Relaxed point defects in ZrWC2 (R-3m)

Each is one defect in a periodic cell, named by the atoms that it adds and removes. Nearby atoms may have rearranged, and its site needn't be the most stable one. Unless it was free, the lattice is the bulk crystal's, which may come from another functional.

One interstitial H atom (C6HW3Zr3), relaxed in r2SCAN with the lattice free:
13
Lattice="-4.8726 -2.806 -0.0057 0 -5.6121 -0.0115 0 -1.86 5.2427" pbc="T T T"
Zr -3.25 -5.619 0.063
Zr -1.633 -2.813 0.069
C -3.255 -7.494 1.375
C -1.628 -4.688 1.381
C -0.005 -1.885 1.391
H -0.005 -1.911 2.503
W -1.867 -6.392 2.648
W -0.005 -4.037 2.611
W -3.016 -3.586 2.654
C -3.273 -5.601 3.838
C -0.005 -5.632 3.832
C -1.61 -2.795 3.844
Zr -0.005 -1.87 5.134
